Relaxed point defects in GaAl4As5 (Cmc21)

Each is one defect in a periodic cell, named by the atoms that it adds and removes. Nearby atoms may have rearranged, and its site needn't be the most stable one. Unless it was free, the lattice is the bulk crystal's, which may come from another functional.

S in place of one As atom (Al32As39Ga8S, charge -1), loosely relaxed in r2SCAN+rVV10:
80
Lattice="9.9932 -3.4614 0 0 -13.8455 0 0 -6.9227 -13.114" pbc="T T T"
Ga 7.981 -20.759 -13.095
Ga 2.011 -17.296 -13.081
Al 0.007 -13.844 -13.068
Al 3.993 -13.83 -13.091
Ga 7.995 -13.828 -13.097
Ga 1.985 -10.357 -13.101
Al 5.991 -10.366 -13.094
As 6.062 -17.261 -10.752
As 3.99 -20.789 -10.703
As 9.967 -10.368 -10.674
As 7.968 -20.769 -10.633
As 2.003 -17.333 -10.61
As 0.04 -13.866 -10.617
As 3.992 -13.848 -10.639
As 8.013 -13.843 -10.645
As 1.998 -10.37 -10.641
As 5.991 -10.371 -10.64
Al 4.092 -18.457 -9.986
Al 6.01 -14.983 -9.851
Al 1.974 -8.047 -9.852
Al 9.959 -21.93 -9.785
Al 8.009 -18.454 -9.816
Al 0.017 -11.546 -9.815
Al 3.997 -11.533 -9.82
Al 7.987 -11.534 -9.825
Al 5.969 -8.064 -9.751
Al 2.034 -15.034 -9.737
S 4.904 -18.772 -7.881
As 8.167 -18.468 -7.363
As 6.021 -15.017 -7.396
As 0.067 -11.597 -7.353
As 3.981 -11.586 -7.362
As 7.942 -11.593 -7.37
As 9.855 -8.114 -7.353
As 1.968 -7.998 -7.4
As 2.132 -15.325 -7.299
As 5.778 -8.043 -7.294
Al 6.167 -17.311 -6.632
Al 3.98 -13.922 -6.563
Ga 8.033 -13.903 -6.554
Al 5.961 -10.373 -6.559
Al 9.91 -10.407 -6.575
Ga 2.023 -10.33 -6.57
Ga 7.867 -6.953 -6.581
Al 3.745 -6.476 -6.58
Al 0.214 -13.971 -6.55
Ga 2.151 -17.963 -6.432
As 5.955 -17.314 -4.176
As 0.008 -13.834 -4.102
As 3.992 -13.846 -4.107
As 7.993 -13.84 -4.104
As 1.999 -10.356 -4.113
As 5.991 -10.369 -4.102
As 0 -6.917 -4.11
As 7.964 -6.903 -4.11
As 3.962 -6.841 -4.131
As 1.934 -3.445 -4.021
Al 3.953 -16.165 -3.298
Al 7.969 -16.157 -3.325
Al 1.999 -12.67 -3.286
Al 5.986 -12.684 -3.298
Al 9.99 -12.679 -3.272
Al 3.991 -9.174 -3.326
Al 8.002 -9.211 -3.297
Al 5.976 -5.758 -3.278
Al 9.957 -5.752 -3.262
Al 1.971 -5.731 -3.216
As 7.973 -16.141 -0.848
As 1.995 -12.672 -0.824
As 5.992 -12.676 -0.837
As 9.991 -12.689 -0.796
As 3.991 -9.2 -0.846
As 8.031 -9.209 -0.835
As 1.988 -5.761 -0.766
As 5.988 -5.752 -0.805
As 9.973 -5.738 -0.801
As 3.997 -2.309 -0.834
Al 6.018 -10.345 -0.073
Al 9.977 -17.273 -0.007
Al 3.995 -13.844 -0.031

S in place of one As atom (Al32As39Ga8S, atomic moments summing to 0.5 μB), loosely relaxed in r2SCAN+rVV10:
80
Lattice="9.9932 -3.4614 0 0 -13.8455 0 0 -6.9227 -13.114" pbc="T T T"
Ga 2.025 -17.305 -13.086
Al 0.016 -13.839 -13.109
Ga 8.009 -13.838 -13.097
As 4.011 -20.798 -10.657
As 8.011 -20.779 -10.664
As 6.028 -17.311 -10.66
As 0.021 -13.857 -10.66
As 4.007 -13.853 -10.665
As 2.011 -10.398 -10.666
As 6.01 -10.401 -10.662
As 0.006 -6.933 -10.665
As 2.043 -17.336 -10.603
As 8.002 -13.862 -10.643
Al 4.078 -18.505 -9.856
Al 0 -18.475 -9.831
Al 8.024 -18.472 -9.846
Al 2.016 -15 -9.825
Al 6 -15.001 -9.839
Al 0.015 -11.545 -9.834
Al 4.009 -11.545 -9.837
Al 8.006 -11.549 -9.835
Al 1.999 -8.091 -9.847
Al 6.02 -8.091 -9.844
S 4.224 -18.582 -7.49
As 8.04 -18.48 -7.388
As 2.011 -15.005 -7.384
As 5.973 -15.043 -7.38
As 7.977 -11.565 -7.376
As 0.002 -11.53 -7.374
As 4.001 -11.55 -7.379
As 5.996 -8.094 -7.385
As 9.947 -8.105 -7.39
As 1.994 -8.047 -7.388
Al 6.047 -17.359 -6.597
Al 3.984 -13.856 -6.553
Al 0.033 -13.846 -6.557
Al 5.991 -10.397 -6.552
Al 9.965 -10.397 -6.554
Al 4.024 -6.942 -6.595
Ga 7.991 -6.937 -6.551
Ga 1.997 -17.35 -6.549
Ga 7.984 -13.87 -6.548
Ga 2.007 -10.378 -6.548
As 5.977 -17.321 -4.149
As 0.008 -13.845 -4.109
As 4.002 -13.845 -4.105
As 7.998 -13.849 -4.098
As 2.01 -10.382 -4.099
As 6.006 -10.38 -4.105
As 0.008 -6.927 -4.106
As 3.998 -6.888 -4.147
As 8.006 -6.92 -4.102
As 1.995 -3.448 -4.064
Al 3.99 -16.152 -3.278
Al 7.99 -16.165 -3.305
Al 2.004 -12.691 -3.277
Al 5.998 -12.69 -3.279
Al 0.01 -9.235 -3.275
Al 4.007 -9.213 -3.3
Al 8.008 -9.227 -3.278
Al 1.997 -5.752 -3.278
Al 6.007 -5.771 -3.287
Al 0.008 -2.303 -3.264
As 8.001 -16.158 -0.838
As 2.01 -12.686 -0.813
As 6.009 -12.686 -0.816
As 0.021 -9.231 -0.807
As 4.01 -9.221 -0.829
As 8.01 -9.228 -0.815
As 2.012 -5.773 -0.822
As 6.008 -5.767 -0.824
As 9.992 -5.759 -0.809
As 4.021 -2.302 -0.82
Al 0.009 -13.836 0
Al 4.011 -13.839 -0.002
Ga 8.013 -13.845 -0.006
Al 6.009 -10.375 -0.007
Al 4.013 -6.915 0
Ga 2.012 -3.454 -0.018
Al 6.012 -3.459 0.001

S in place of one As atom (Al64As79Ga16S, charge +1), relaxed in r2SCAN+rVV10:
160
Lattice="0 -13.8455 0 0 -6.9227 13.114 -19.9864 0 0" pbc="T T T"
Al -15.984 -13.832 0.018
Ga -17.979 -10.391 0.021
Al -14.002 -10.388 0.015
Al -9.989 -10.39 0.008
Al -5.994 -10.395 0.005
Ga -2 -10.396 0.013
Al -15.983 -6.92 0.002
Ga -11.985 -6.93 0.013
Ga -7.994 -6.935 0.013
Al -4.002 -6.932 0.006
Al -0.002 -6.923 0.008
Ga -17.99 -3.463 0.011
Al -13.987 -3.461 0.004
Al -9.991 -3.465 -0.001
Al -5.994 -3.471 0.003
Ga -1.999 -3.472 0.008
Ga -7.994 -0.013 0.009
Al -4.001 -0.009 0.003
As -11.986 -13.849 2.443
As -3.998 -13.844 2.445
As -0.006 -13.848 2.441
As -5.995 -10.383 2.447
As -15.987 -6.912 2.444
As -3.999 -6.922 2.448
As -13.99 -3.461 2.447
As -9.994 -3.461 2.443
As -5.996 -3.461 2.446
As -15.986 -13.841 2.483
As -7.992 -13.845 2.452
As -17.975 -10.385 2.491
As -13.996 -10.383 2.481
As -9.99 -10.38 2.45
As -2.001 -10.382 2.456
As -11.992 -6.919 2.456
As -7.994 -6.923 2.455
As -0.002 -6.918 2.451
As -17.986 -3.459 2.454
As -1.998 -3.462 2.451
Al -18 -15 3.267
Al -13.973 -15.004 3.267
Al -9.986 -15.002 3.267
Al -5.995 -15.002 3.271
Al -2.006 -15.004 3.269
Al -15.98 -11.542 3.29
Al -11.979 -11.548 3.262
Al -7.991 -11.542 3.271
Al -4 -11.541 3.271
Al -0.008 -11.545 3.255
Al -17.986 -8.063 3.258
Al -13.991 -8.063 3.27
Al -9.992 -8.074 3.272
Al -5.997 -8.079 3.273
Al -2.003 -8.075 3.272
Al -15.988 -4.609 3.275
Al -11.989 -4.613 3.273
Al -7.994 -4.616 3.27
Al -4 -4.616 3.271
Al -0.001 -4.61 3.273
As -17.979 -14.969 5.731
As -13.979 -14.974 5.73
As -9.99 -15.011 5.733
As -5.996 -14.999 5.733
As -2.001 -15.009 5.733
As -19.98 -11.568 5.723
As -12.014 -11.556 5.726
S -15.982 -11.547 5.737
As -8.005 -11.546 5.733
As -3.988 -11.541 5.734
As -17.962 -8.071 5.725
As -14.01 -8.098 5.732
As -9.999 -8.08 5.736
As -5.998 -8.084 5.734
As -1.995 -8.076 5.735
As -19.971 -4.611 5.738
As -15.991 -4.61 5.738
As -12.008 -4.618 5.737
As -7.995 -4.621 5.734
As -3.992 -4.616 5.734
Al -15.975 -13.842 6.545
Al -13.998 -10.401 6.542
Ga -17.98 -17.298 6.572
Al -13.998 -17.298 6.563
Ga -11.966 -13.855 6.579
Ga -7.995 -13.852 6.567
Al -0.012 -13.872 6.578
Al -3.998 -13.85 6.559
Al -10.003 -10.389 6.558
Al -6 -10.391 6.556
Ga -1.997 -10.379 6.567
Ga -18.077 -10.337 6.593
Al -15.977 -6.911 6.576
Ga -11.993 -6.933 6.568
Ga -7.996 -6.928 6.563
Al -4.002 -6.925 6.556
Al -0.001 -6.926 6.565
Al -9.995 -3.477 6.563
Al -5.996 -3.464 6.556
Ga -1.996 -3.471 6.57
As -17.985 -17.299 9.023
As -13.991 -17.3 9.012
As -9.995 -17.31 9.015
As -5.995 -17.311 9.008
As -1.997 -17.309 9.023
As -0.004 -13.851 9.024
As -15.987 -13.818 8.99
As -11.987 -13.849 9.029
As -7.994 -13.85 9.019
As -3.997 -13.849 9.01
As -17.969 -10.392 9.024
As -14.013 -10.395 8.987
As -9.995 -10.389 9.007
As -5.996 -10.389 9.007
As -1.997 -10.386 9.016
As -19.982 -6.92 9.015
As -15.988 -6.911 9.021
As -11.997 -6.922 9.018
As -7.996 -6.926 9.014
As -3.998 -6.926 9.006
Al -11.99 -16.16 9.848
Al -7.992 -16.159 9.837
Al -4.001 -16.157 9.838
Al -0.002 -16.161 9.85
Al -15.987 -16.146 9.825
Al -17.996 -12.705 9.844
Al -13.98 -12.694 9.842
Al -9.986 -12.695 9.839
Al -5.996 -12.696 9.836
Al -2.007 -12.694 9.84
Al -15.98 -9.212 9.848
Al -11.993 -9.235 9.815
Al -7.994 -9.233 9.832
Al -4.002 -9.232 9.834
Al -0.007 -9.228 9.829
Al -17.988 -5.762 9.845
Al -13.988 -5.761 9.843
Al -9.99 -5.773 9.835
Al -5.997 -5.773 9.834
Al -2.005 -5.773 9.836
As -17.984 -19.615 12.306
As -13.985 -19.613 12.304
As -9.99 -19.62 12.295
As -5.999 -19.623 12.293
As -2.002 -19.621 12.295
As -19.981 -16.16 12.315
As -11.998 -16.162 12.311
As -7.992 -16.161 12.296
As -3.994 -16.161 12.297
As -15.992 -16.148 12.292
As -17.984 -12.693 12.299
As -13.984 -12.692 12.297
As -9.991 -12.698 12.298
As -5.999 -12.701 12.294
As -2.001 -12.701 12.297
As -19.984 -9.236 12.29
As -15.99 -9.223 12.309
As -11.996 -9.24 12.278
As -7.992 -9.239 12.291
As -3.994 -9.238 12.293
Ga -11.983 -6.935 13.112
Al -0.004 -6.925 13.112

S in place of one As atom (Al32As39Ga8S, atomic moments summing to 0.5 μB), relaxed in HSE06:
80
Lattice="9.9932 -3.4614 0 0 -13.8455 0 0 -6.9227 -13.114" pbc="T T T"
Ga 2.023 -17.31 -13.064
Ga 7.993 -13.841 -13.1
As 4.01 -20.81 -10.659
As 8.009 -20.782 -10.657
As 6.028 -17.307 -10.663
As 0.015 -13.856 -10.665
As 4.006 -13.85 -10.664
As 2.005 -10.394 -10.663
As 6.001 -10.404 -10.667
As -0.001 -6.934 -10.666
As 2.043 -17.333 -10.579
As 8.003 -13.858 -10.642
Al 4.083 -18.514 -9.851
Al 0.003 -18.479 -9.822
Al 8.021 -18.474 -9.84
Al 2.013 -14.992 -9.82
Al 6 -14.997 -9.836
Al 0.013 -11.547 -9.831
Al 4.002 -11.543 -9.831
Al 7.999 -11.548 -9.831
Al 1.992 -8.087 -9.84
Al 6.02 -8.101 -9.836
S 4.274 -18.615 -7.51
As 8.051 -18.478 -7.383
As 2.002 -14.993 -7.38
As 5.962 -15.042 -7.379
As 7.975 -11.577 -7.374
As 0.001 -11.52 -7.372
As 4.001 -11.544 -7.373
As 6.014 -8.104 -7.379
As 9.97 -8.114 -7.38
As 1.997 -8.037 -7.381
Al 6.047 -17.362 -6.604
Al 3.978 -13.851 -6.553
Al 0.034 -13.833 -6.555
Ga 2.006 -10.366 -6.551
Al 5.997 -10.402 -6.552
Al 9.959 -10.403 -6.551
Al 4.04 -6.938 -6.607
Ga 2.001 -17.335 -6.532
Ga 7.976 -13.88 -6.541
Ga 8.01 -6.941 -6.55
As 5.965 -17.326 -4.154
As 3.993 -6.89 -4.155
As 0.001 -13.843 -4.108
As 3.994 -13.849 -4.106
As 7.989 -13.849 -4.088
As 2.004 -10.379 -4.099
As 5.995 -10.38 -4.105
As 0.001 -6.928 -4.104
As 7.999 -6.921 -4.099
As 1.983 -3.45 -4.05
Al 3.984 -16.155 -3.278
Al 7.976 -16.169 -3.314
Al 1.998 -12.69 -3.283
Al 5.986 -12.69 -3.285
Al 0.004 -9.234 -3.277
Al 3.997 -9.209 -3.305
Al 7.997 -9.231 -3.286
Al 1.991 -5.758 -3.282
Al 5.997 -5.774 -3.292
Al 9.989 -5.761 -3.266
As 7.992 -16.15 -0.849
As 2.006 -12.684 -0.82
As 6.004 -12.682 -0.825
As 0.021 -9.235 -0.81
As 3.998 -9.225 -0.834
As 8.004 -9.229 -0.825
As 2.008 -5.774 -0.825
As 5.996 -5.764 -0.83
As 9.975 -5.75 -0.808
As 4.008 -2.302 -0.818
Al 9.991 -17.288 -0.003
Al 4.008 -13.836 -0.007
Ga 8.006 -13.842 -0.002
Al 6.003 -10.372 -0.012
Al 0.01 -6.919 -0.003
Al 4.006 -6.92 -0.003
Ga 1.993 -3.453 -0.015
Al 6.007 -3.457 -0.006

S in place of one As atom (Al32As39Ga8S, charge -1), relaxed in HSE06:
80
Lattice="9.9932 -3.4614 0 0 -13.8455 0 0 -6.9227 -13.114" pbc="T T T"
Ga 7.984 -20.759 -13.096
Ga 2.011 -17.296 -13.077
Al 0.008 -13.844 -13.068
Al 3.996 -13.832 -13.092
Ga 7.993 -13.827 -13.094
Ga 1.989 -10.36 -13.105
Al 5.996 -10.365 -13.091
As 3.994 -20.789 -10.699
As 6.067 -17.264 -10.748
As 9.972 -10.369 -10.673
As 7.975 -20.773 -10.631
As 2.009 -17.328 -10.601
As 0.04 -13.873 -10.614
As 3.992 -13.85 -10.637
As 8.017 -13.846 -10.637
As 2.004 -10.371 -10.641
As 5.996 -10.363 -10.635
Al 4.101 -18.46 -9.978
Al 9.966 -21.931 -9.783
Al 8.011 -18.46 -9.812
Al 6.011 -14.984 -9.848
Al 0.025 -11.551 -9.813
Al 4.003 -11.533 -9.818
Al 7.99 -11.533 -9.823
Al 1.978 -8.048 -9.846
Al 2.036 -15.032 -9.723
Al 5.973 -8.059 -9.74
S 4.892 -18.762 -7.868
As 8.163 -18.47 -7.36
As 6.013 -15.011 -7.393
As 0.066 -11.599 -7.353
As 3.987 -11.59 -7.361
As 7.938 -11.587 -7.369
As 9.847 -8.101 -7.35
As 1.964 -8 -7.395
As 2.118 -15.344 -7.289
As 5.758 -8.031 -7.29
Al 6.169 -17.308 -6.635
Al 0.215 -13.97 -6.561
Al 3.961 -13.929 -6.571
Ga 8.032 -13.9 -6.559
Al 5.958 -10.361 -6.568
Al 9.909 -10.399 -6.584
Ga 2.025 -10.336 -6.573
Ga 7.849 -6.953 -6.584
Al 3.723 -6.465 -6.576
Ga 2.141 -4.145 -6.42
As 5.956 -17.318 -4.177
As 0.007 -13.834 -4.113
As 3.992 -13.848 -4.114
As 7.995 -13.839 -4.103
As 2.001 -10.36 -4.112
As 5.99 -10.37 -4.109
As 0.004 -6.912 -4.118
As 7.966 -6.906 -4.112
As 3.963 -6.842 -4.134
As 1.931 -3.437 -4.02
Al 3.957 -16.164 -3.301
Al 7.969 -16.159 -3.33
Al 1.999 -12.675 -3.29
Al 5.985 -12.684 -3.3
Al -0.001 -9.214 -3.277
Al 3.993 -9.175 -3.329
Al 8.002 -9.214 -3.302
Al 5.976 -5.762 -3.28
Al 9.953 -5.746 -3.259
Al 1.976 -5.728 -3.223
As 7.975 -16.142 -0.854
As 1.996 -12.673 -0.827
As 5.994 -12.673 -0.838
As 0 -9.224 -0.802
As 3.992 -9.202 -0.849
As 8.033 -9.209 -0.84
As 1.99 -5.765 -0.772
As 5.987 -5.749 -0.809
As 9.972 -5.738 -0.8
As 4.003 -2.309 -0.836
Al 6.021 -10.343 -0.073
Al 9.977 -17.273 -0.007
Al 3.997 -13.843 -0.031
